Relaxed structures from a DFT study of the asymmetric 80° grain boundary (-8 5 3 1)/(1 3 -4 -11) in hcp Ru

They can include metastable forms and reference structures, such as a clean host or a free molecule. Learned potentials proposed many of the starting structures, and made any amorphous part.

A form of the boundary (Ru186), relaxed in r2SCAN:
186
Lattice="8.3278 0 0.0038 -0.4255 9.7289 0.0069 -2.132 -4.1235 31.4492" pbc="T T T"
Ru 6.913 5.374 0.198
Ru 7.139 8.005 0.161
Ru 5.371 1.932 0.446
Ru 4.73 9.02 0.542
Ru 2.963 2.949 0.842
Ru 3.185 5.578 0.82
Ru 0.778 6.594 1.239
Ru 1 9.226 1.158
Ru 7.563 3.152 1.438
Ru 7.344 0.517 1.517
Ru 5.379 6.793 1.828
Ru 5.152 4.175 1.863
Ru 3.61 0.733 2.108
Ru 2.972 7.814 2.216
Ru 1.2 1.735 2.501
Ru 1.424 4.372 2.456
Ru 7.57 8.011 2.843
Ru 7.345 5.404 2.896
Ru 5.803 1.953 3.098
Ru 5.166 9.028 3.203
Ru 3.395 2.983 3.5
Ru 3.616 5.613 3.486
Ru 1.418 9.228 3.799
Ru 1.208 6.616 3.921
Ru -0.345 3.152 4.07
Ru 7.766 0.481 4.189
Ru 5.626 4.217 4.515
Ru 4.056 0.79 4.634
Ru 5.83 6.866 4.553
Ru 3.404 7.848 4.864
Ru 1.84 4.303 5.093
Ru 1.605 1.675 5.21
Ru -0.551 5.435 5.575
Ru 6.184 2.02 5.682
Ru -0.246 8.039 5.658
Ru 5.932 -0.646 5.944
Ru 4.113 5.496 6.122
Ru 3.8 2.893 6.292
Ru -0.005 3.165 6.611
Ru 3.385 0.084 6.846
Ru -0.297 0.602 6.752
Ru 2.472 7.231 7.132
Ru 6.261 6.763 7.27
Ru 5.893 4.093 7.437
Ru 2.157 4.601 7.565
Ru 1.848 1.935 7.815
Ru 5.428 1.342 8.001
Ru 1.306 -0.673 8.16
Ru 0.318 6.447 8.214
Ru 4.529 8.465 8.388
Ru 4.114 5.871 8.684
Ru -0.043 3.891 8.892
Ru 3.752 3.192 9.019
Ru -0.44 1.204 9.185
Ru 3.273 0.545 9.417
Ru 6.961 8.261 9.355
Ru 6.509 5.581 9.697
Ru 2.375 7.623 9.724
Ru 6.116 2.951 10.025
Ru 1.911 5.035 10.088
Ru 5.672 0.305 10.404
Ru 1.502 2.395 10.405
Ru 1.027 -0.283 10.713
Ru 4.766 7.396 10.758
Ru 0.148 6.813 10.998
Ru 4.329 4.748 11.07
Ru 3.896 2.114 11.422
Ru -0.287 4.18 11.431
Ru -0.722 1.537 11.741
Ru 3.445 -0.548 11.772
Ru 7.172 -1.126 12.02
Ru 2.568 6.554 12.088
Ru 6.291 5.967 12.339
Ru 2.141 3.909 12.441
Ru 5.862 3.321 12.701
Ru 1.696 1.257 12.76
Ru 5.414 0.673 13.029
Ru 1.241 -1.396 13.078
Ru 0.382 5.714 13.431
Ru 4.552 7.761 13.376
Ru 4.112 5.119 13.701
Ru -0.061 3.053 13.773
Ru 3.671 2.473 14.042
Ru -0.505 0.404 14.091
Ru 3.215 -0.174 14.361
Ru -1.373 7.495 14.424
Ru 2.357 6.916 14.704
Ru 6.516 4.853 14.757
Ru 1.909 4.274 15.031
Ru 6.072 2.203 15.082
Ru 5.631 -0.439 15.428
Ru 1.471 1.623 15.367
Ru 1.028 -1.021 15.7
Ru 4.757 6.649 15.753
Ru 0.154 6.068 16.025
Ru 4.314 4.006 16.086
Ru 3.876 1.355 16.423
Ru -0.287 3.425 16.371
Ru 3.428 -1.287 16.749
Ru -0.731 0.776 16.696
Ru -1.17 -1.867 17.026
Ru 2.569 5.803 17.092
Ru 2.114 3.155 17.411
Ru 6.29 5.224 17.363
Ru 5.845 2.575 17.68
Ru 1.673 0.509 17.752
Ru 5.403 -0.085 18.022
Ru 1.233 -2.132 18.077
Ru 0.371 4.955 18.425
Ru 4.544 7.024 18.375
Ru 4.089 4.372 18.694
Ru -0.077 2.308 18.752
Ru 3.644 1.719 19.012
Ru -0.506 -0.339 19.115
Ru 3.217 -0.926 19.366
Ru -1.387 6.754 19.433
Ru 6.507 4.091 19.712
Ru 2.34 6.176 19.681
Ru 6.072 1.448 20.022
Ru 1.888 3.515 20.031
Ru 1.455 0.881 20.384
Ru 5.637 -1.184 20.455
Ru 1.018 -1.768 20.695
Ru 4.758 5.911 20.74
Ru 4.282 3.233 21.048
Ru 0.112 5.324 21.049
Ru 3.874 0.593 21.365
Ru -0.331 2.677 21.429
Ru 3.409 -1.995 21.73
Ru -0.724 0.047 21.756
Ru 2.512 5.083 22.036
Ru -1.176 -2.633 22.098
Ru 6.225 4.424 22.268
Ru 2.033 2.436 22.435
Ru 5.828 1.737 22.561
Ru 1.67 -0.243 22.769
Ru 1.256 -2.837 23.065
Ru 5.466 -0.818 23.239
Ru 4.478 6.301 23.293
Ru 0.357 4.286 23.452
Ru 3.937 3.693 23.638
Ru 3.628 1.027 23.889
Ru -0.109 1.535 24.017
Ru -0.476 -1.135 24.183
Ru 3.312 -1.603 24.321
Ru 2.4 5.544 24.607
Ru 6.081 5.027 24.701
Ru 5.79 2.464 24.843
Ru 1.985 2.735 25.161
Ru 1.672 0.132 25.331
Ru -0.147 6.274 25.509
Ru 6.031 -2.411 25.795
Ru -0.399 3.608 25.771
Ru 6.335 0.193 25.878
Ru 4.18 3.954 26.243
Ru 3.945 1.325 26.361
Ru 2.38 -2.22 26.589
Ru 1.728 4.838 26.819
Ru -0.046 -1.238 26.9
Ru 0.159 1.412 26.938
Ru -1.981 5.147 27.264
Ru 6.13 2.476 27.383
Ru 4.577 -0.988 27.532
Ru 4.367 -3.6 27.654
Ru 2.169 0.015 27.967
Ru 2.39 2.645 27.953
Ru 0.619 -3.4 28.25
Ru -0.019 3.675 28.355
Ru -1.785 -2.383 28.61
Ru -1.56 0.225 28.557
Ru 4.36 1.256 28.997
Ru 4.585 3.893 28.952
Ru 2.813 -2.186 29.237
Ru 2.175 4.896 29.346
Ru 0.406 -1.165 29.625
Ru 0.633 1.454 29.59
Ru -1.559 5.112 29.937
Ru -1.778 2.476 30.015
Ru 5.006 -0.966 30.215
Ru 4.785 -3.597 30.295
Ru 2.6 0.05 30.633
Ru 2.821 2.679 30.611
Ru 1.054 -3.392 30.912
Ru 0.414 3.696 31.007
Ru -1.355 -2.377 31.293
Ru -1.128 0.254 31.255

A form of the boundary (Ru182), relaxed in r2SCAN:
182
Lattice="8.3278 0 0.0001 -0.4255 9.7289 -0.011 2.6686 0.1975 30.8182" pbc="T T T"
Ru 3.838 3.549 0.04
Ru 2.299 0.1 0.309
Ru 1.651 7.194 0.346
Ru 0.117 3.752 0.647
Ru 8.223 1.125 0.704
Ru 6.246 7.408 0.944
Ru 6.036 4.769 1.033
Ru 4.497 1.328 1.316
Ru 3.848 8.421 1.356
Ru 2.091 2.346 1.707
Ru 2.309 4.97 1.657
Ru 8.22 5.992 2.004
Ru 0.118 8.632 1.95
Ru 6.694 2.539 2.326
Ru 6.039 9.651 2.368
Ru 4.496 6.203 2.628
Ru 4.282 3.56 2.713
Ru 2.735 0.127 2.965
Ru 2.085 7.216 3
Ru 0.559 3.759 3.333
Ru 0.326 1.148 3.402
Ru 6.684 7.429 3.607
Ru 6.487 4.781 3.695
Ru 4.938 1.331 3.97
Ru 4.274 8.454 4.02
Ru 2.728 4.981 4.302
Ru 2.528 2.382 4.437
Ru 0.308 5.985 4.645
Ru 0.541 8.642 4.575
Ru 7.154 2.597 5.068
Ru 6.497 9.687 5.053
Ru 4.923 6.239 5.181
Ru 4.761 3.57 5.306
Ru 3.155 0.101 5.616
Ru 2.478 7.156 5.691
Ru 0.803 1.213 6.078
Ru 0.984 3.853 6.072
Ru 7.059 7.461 6.19
Ru 6.774 4.81 6.468
Ru 5.386 1.242 6.657
Ru 4.686 8.311 6.817
Ru 3.129 2.603 7.08
Ru 0.91 8.646 7.093
Ru 0.593 6.104 7.217
Ru 4.165 5.215 7.304
Ru 7.581 2.389 7.808
Ru 6.773 9.477 7.933
Ru 3.477 0.189 8.131
Ru 2.733 7.255 8.284
Ru 6.263 6.62 8.47
Ru 2.077 4.559 8.61
Ru 5.833 4.039 8.912
Ru 1.623 1.921 8.977
Ru 5.467 1.434 9.232
Ru 0.83 9.076 9.43
Ru 4.636 8.472 9.535
Ru 8.74 6.41 9.685
Ru 8.258 3.77 9.936
Ru 4.106 5.797 9.873
Ru 7.809 1.111 10.215
Ru 3.677 3.159 10.16
Ru 6.981 8.204 10.542
Ru 3.204 0.554 10.622
Ru 6.513 5.564 10.892
Ru 2.373 7.627 10.92
Ru 1.886 4.962 11.211
Ru 6.046 2.922 11.261
Ru 1.429 2.339 11.545
Ru 5.624 0.268 11.599
Ru 4.756 7.356 11.927
Ru 8.909 9.423 11.958
Ru 4.299 4.7 12.262
Ru 8.474 6.785 12.257
Ru 3.862 2.09 12.6
Ru 8.033 4.133 12.55
Ru 7.588 1.494 12.871
Ru 3.001 9.154 12.96
Ru 6.722 8.564 13.213
Ru 2.555 6.503 13.272
Ru 6.264 5.922 13.528
Ru 2.113 3.863 13.617
Ru 1.673 1.23 13.95
Ru 5.836 3.287 13.885
Ru 5.386 0.64 14.203
Ru 9.129 8.297 14.283
Ru 8.676 5.655 14.598
Ru 4.527 7.722 14.55
Ru 8.235 3.018 14.929
Ru 4.081 5.077 14.872
Ru 3.647 2.44 15.222
Ru 7.797 0.372 15.262
Ru 6.925 7.452 15.597
Ru 2.774 9.52 15.556
Ru 6.491 4.815 15.946
Ru 2.337 6.873 15.89
Ru 1.896 4.237 16.22
Ru 6.045 2.17 16.268
Ru 1.443 1.595 16.535
Ru 5.185 9.251 16.615
Ru 4.736 6.605 16.933
Ru 8.899 8.662 16.869
Ru 8.459 6.028 17.202
Ru 4.307 3.97 17.29
Ru 8.016 3.389 17.546
Ru 3.85 1.328 17.605
Ru 7.57 0.738 17.858
Ru 2.983 8.397 17.947
Ru 6.709 7.802 18.218
Ru 2.539 5.759 18.268
Ru 2.097 3.106 18.561
Ru 6.273 5.192 18.556
Ru 1.663 0.469 18.86
Ru 5.815 2.536 18.892
Ru 4.947 9.624 19.219
Ru 9.142 7.553 19.273
Ru 8.685 4.93 19.607
Ru 4.525 6.97 19.557
Ru 8.199 2.265 19.899
Ru 4.058 4.327 19.926
Ru 7.368 9.338 20.197
Ru 3.59 1.688 20.277
Ru 2.762 8.781 20.603
Ru 6.895 6.732 20.659
Ru 6.465 4.094 20.945
Ru 2.314 6.122 20.882
Ru 1.831 3.482 21.133
Ru 5.936 1.42 21.283
Ru 9.741 0.815 21.389
Ru 5.105 8.458 21.586
Ru 8.948 7.971 21.841
Ru 4.739 5.852 21.906
Ru 8.495 5.333 22.208
Ru 4.308 3.272 22.349
Ru 7.838 2.636 22.534
Ru 7.094 9.703 22.688
Ru 3.798 0.415 22.885
Ru 2.99 7.502 23.01
Ru 6.406 4.677 23.514
Ru 9.979 3.787 23.602
Ru 9.662 1.246 23.725
Ru 7.443 7.288 23.738
Ru 5.885 1.581 24.001
Ru 5.186 8.65 24.161
Ru 3.797 5.082 24.35
Ru 3.513 2.431 24.628
Ru 9.587 6.039 24.746
Ru 9.769 8.679 24.74
Ru 8.093 2.736 25.127
Ru 7.416 9.791 25.202
Ru 5.811 6.322 25.512
Ru 5.649 3.653 25.637
Ru 4.075 0.205 25.766
Ru 3.418 7.295 25.751
Ru 10.031 1.249 26.243
Ru 10.263 3.907 26.174
Ru 8.043 7.51 26.382
Ru 7.844 4.91 26.516
Ru 6.298 1.438 26.798
Ru 5.633 8.56 26.848
Ru 4.084 5.11 27.124
Ru 3.887 2.462 27.211
Ru 10.246 8.743 27.416
Ru 10.012 6.133 27.486
Ru 8.487 2.676 27.818
Ru 7.836 9.764 27.853
Ru 6.289 6.331 28.106
Ru 6.075 3.688 28.19
Ru 4.532 0.241 28.451
Ru 3.878 7.352 28.492
Ru 2.351 3.9 28.814
Ru 10.454 1.26 28.868
Ru 8.481 7.545 29.111
Ru 8.263 4.921 29.161
Ru 6.724 1.471 29.462
Ru 6.074 8.564 29.502
Ru 4.536 5.122 29.786
Ru 4.325 2.484 29.874
Ru 2.348 8.767 30.115
Ru 10.454 6.14 30.172
Ru 8.92 2.698 30.472
Ru 8.272 9.792 30.509
Ru 6.733 6.342 30.778

A form of the boundary (Ru184), relaxed in r2SCAN:
184
Lattice="8.3278 0 -0.0008 -0.4255 9.7289 -0.0026 -2.5345 -4.0321 31.1968" pbc="T T T"
Ru 6.913 5.374 0.205
Ru 7.145 8.013 0.178
Ru 5.375 1.928 0.452
Ru 4.729 9.021 0.546
Ru 2.966 2.948 0.835
Ru 3.186 5.581 0.811
Ru 0.781 6.602 1.246
Ru 1.004 9.224 1.158
Ru 7.559 3.153 1.421
Ru 7.355 0.511 1.557
Ru 5.377 6.793 1.823
Ru 5.151 4.175 1.859
Ru 3.614 0.727 2.106
Ru 2.971 7.812 2.222
Ru 1.407 4.377 2.442
Ru 1.197 1.736 2.467
Ru 7.334 5.405 2.896
Ru 7.581 8.013 2.866
Ru 5.799 1.956 3.106
Ru 5.195 9.027 3.207
Ru 3.378 2.966 3.499
Ru 3.592 5.601 3.478
Ru 1.844 -0.48 3.824
Ru -0.341 3.158 4.025
Ru 1.195 6.641 3.969
Ru 7.783 0.498 4.239
Ru 5.606 4.193 4.531
Ru 5.837 6.829 4.534
Ru 4.074 0.781 4.615
Ru 3.461 7.876 4.836
Ru 1.812 4.333 5.033
Ru 1.624 1.727 5.11
Ru -0.574 5.37 5.635
Ru 6.18 1.967 5.74
Ru -0.268 8.004 5.75
Ru 5.948 -0.652 5.956
Ru 4.041 5.533 6.082
Ru 3.735 2.925 6.224
Ru -0.162 2.955 6.542
Ru 3.177 0.082 6.74
Ru 2.291 7.236 6.978
Ru 6.118 6.79 7.203
Ru 5.749 4.115 7.425
Ru 1.963 4.645 7.457
Ru 1.711 1.95 7.707
Ru 5.195 1.389 7.939
Ru 1.02 -0.584 7.965
Ru 0.148 6.462 8.157
Ru 4.336 8.485 8.269
Ru 3.904 5.897 8.602
Ru -0.234 3.951 8.761
Ru -0.657 1.205 8.893
Ru 3.541 3.232 8.927
Ru 6.756 8.3 9.246
Ru 3.053 0.552 9.315
Ru 2.114 7.686 9.544
Ru 6.311 5.611 9.609
Ru 5.904 2.996 9.914
Ru 1.715 5.071 9.978
Ru 5.451 0.319 10.283
Ru 1.281 2.412 10.263
Ru 0.8 -0.236 10.547
Ru 4.544 7.426 10.639
Ru -0.055 6.85 10.887
Ru 4.125 4.779 10.97
Ru 3.681 2.135 11.304
Ru -0.49 4.206 11.298
Ru -0.928 1.556 11.534
Ru 3.231 -0.521 11.657
Ru 6.963 -1.098 11.896
Ru 2.359 6.591 11.958
Ru 6.083 5.997 12.23
Ru 1.931 3.932 12.316
Ru 1.482 1.284 12.624
Ru 5.655 3.345 12.576
Ru 1.03 -1.355 12.944
Ru 5.207 0.704 12.9
Ru 0.174 5.741 13.303
Ru 4.342 7.79 13.252
Ru -0.272 3.074 13.636
Ru 3.902 5.148 13.582
Ru -0.718 0.441 13.945
Ru 3.461 2.503 13.918
Ru 3.007 -0.143 14.235
Ru 6.747 7.525 14.299
Ru 6.306 4.879 14.632
Ru 2.148 6.946 14.58
Ru 1.698 4.302 14.9
Ru 5.862 2.235 14.956
Ru 1.26 1.652 15.234
Ru 5.424 -0.408 15.301
Ru 0.817 -0.99 15.567
Ru 4.548 6.678 15.629
Ru -0.059 6.097 15.895
Ru 4.105 4.036 15.962
Ru -0.498 3.454 16.239
Ru 3.667 1.386 16.295
Ru 3.217 -1.258 16.615
Ru -0.941 0.809 16.564
Ru -1.382 -1.837 16.896
Ru 2.358 5.831 16.961
Ru 1.904 3.185 17.278
Ru 6.083 5.247 17.25
Ru 1.463 0.54 17.613
Ru 5.637 2.614 17.56
Ru 1.023 -2.102 17.944
Ru 5.191 -0.053 17.892
Ru 0.157 4.984 18.295
Ru 4.335 7.043 18.251
Ru -0.291 2.344 18.619
Ru 3.883 4.405 18.571
Ru 3.433 1.756 18.879
Ru -0.718 -0.309 18.966
Ru 3.006 -0.903 19.238
Ru -1.598 6.786 19.299
Ru 2.134 6.209 19.539
Ru 6.293 4.133 19.661
Ru 5.855 1.482 19.898
Ru 1.683 3.553 19.891
Ru 1.24 0.909 20.225
Ru 5.42 -1.161 20.309
Ru 0.821 -1.738 20.556
Ru 4.565 5.924 20.648
Ru 4.084 3.276 20.932
Ru -0.086 5.369 20.912
Ru 3.65 0.618 21.218
Ru -0.539 2.693 21.281
Ru -0.946 0.077 21.587
Ru 3.251 -1.998 21.651
Ru -1.391 -2.612 21.949
Ru 2.312 5.136 21.88
Ru 1.824 2.456 22.269
Ru 6.022 4.484 22.302
Ru 5.599 1.737 22.434
Ru 1.461 -0.209 22.593
Ru 1.029 -2.797 22.926
Ru 5.216 -0.774 23.038
Ru 4.345 6.272 23.23
Ru 0.17 4.299 23.256
Ru 3.654 3.738 23.488
Ru 3.402 1.044 23.739
Ru -0.384 1.574 23.771
Ru -0.753 -1.101 23.992
Ru 3.074 -1.547 24.218
Ru 2.188 5.606 24.455
Ru 5.526 2.733 24.653
Ru 1.63 2.763 24.972
Ru 1.324 0.156 25.114
Ru -0.583 6.341 25.239
Ru 5.633 -2.316 25.446
Ru -0.815 3.722 25.455
Ru 5.938 0.318 25.56
Ru 3.741 3.961 26.085
Ru 3.552 1.356 26.163
Ru 1.904 -2.188 26.36
Ru 1.291 4.908 26.58
Ru -0.472 -1.141 26.661
Ru -0.242 1.495 26.664
Ru -2.418 5.19 26.956
Ru 4.17 -0.953 27.227
Ru 5.705 2.53 27.17
Ru 3.521 6.168 27.371
Ru 1.773 0.088 27.717
Ru 1.987 2.722 27.697
Ru 0.17 -3.338 27.988
Ru -0.434 3.732 28.089
Ru -2.216 -2.325 28.33
Ru -1.969 0.283 28.299
Ru 4.167 3.952 28.728
Ru 3.958 1.312 28.753
Ru 2.394 -2.124 28.974
Ru 1.751 4.961 29.09
Ru 0.213 1.514 29.336
Ru -0.012 -1.105 29.372
Ru -1.99 5.177 29.639
Ru -2.194 2.536 29.774
Ru 4.583 -0.914 29.95
Ru 4.361 -3.536 30.037
Ru 2.179 0.108 30.384
Ru 2.399 2.74 30.361
Ru 0.636 -3.333 30.649
Ru -0.01 3.761 30.744
Ru -1.78 -2.325 31.017
Ru -1.549 0.314 30.99
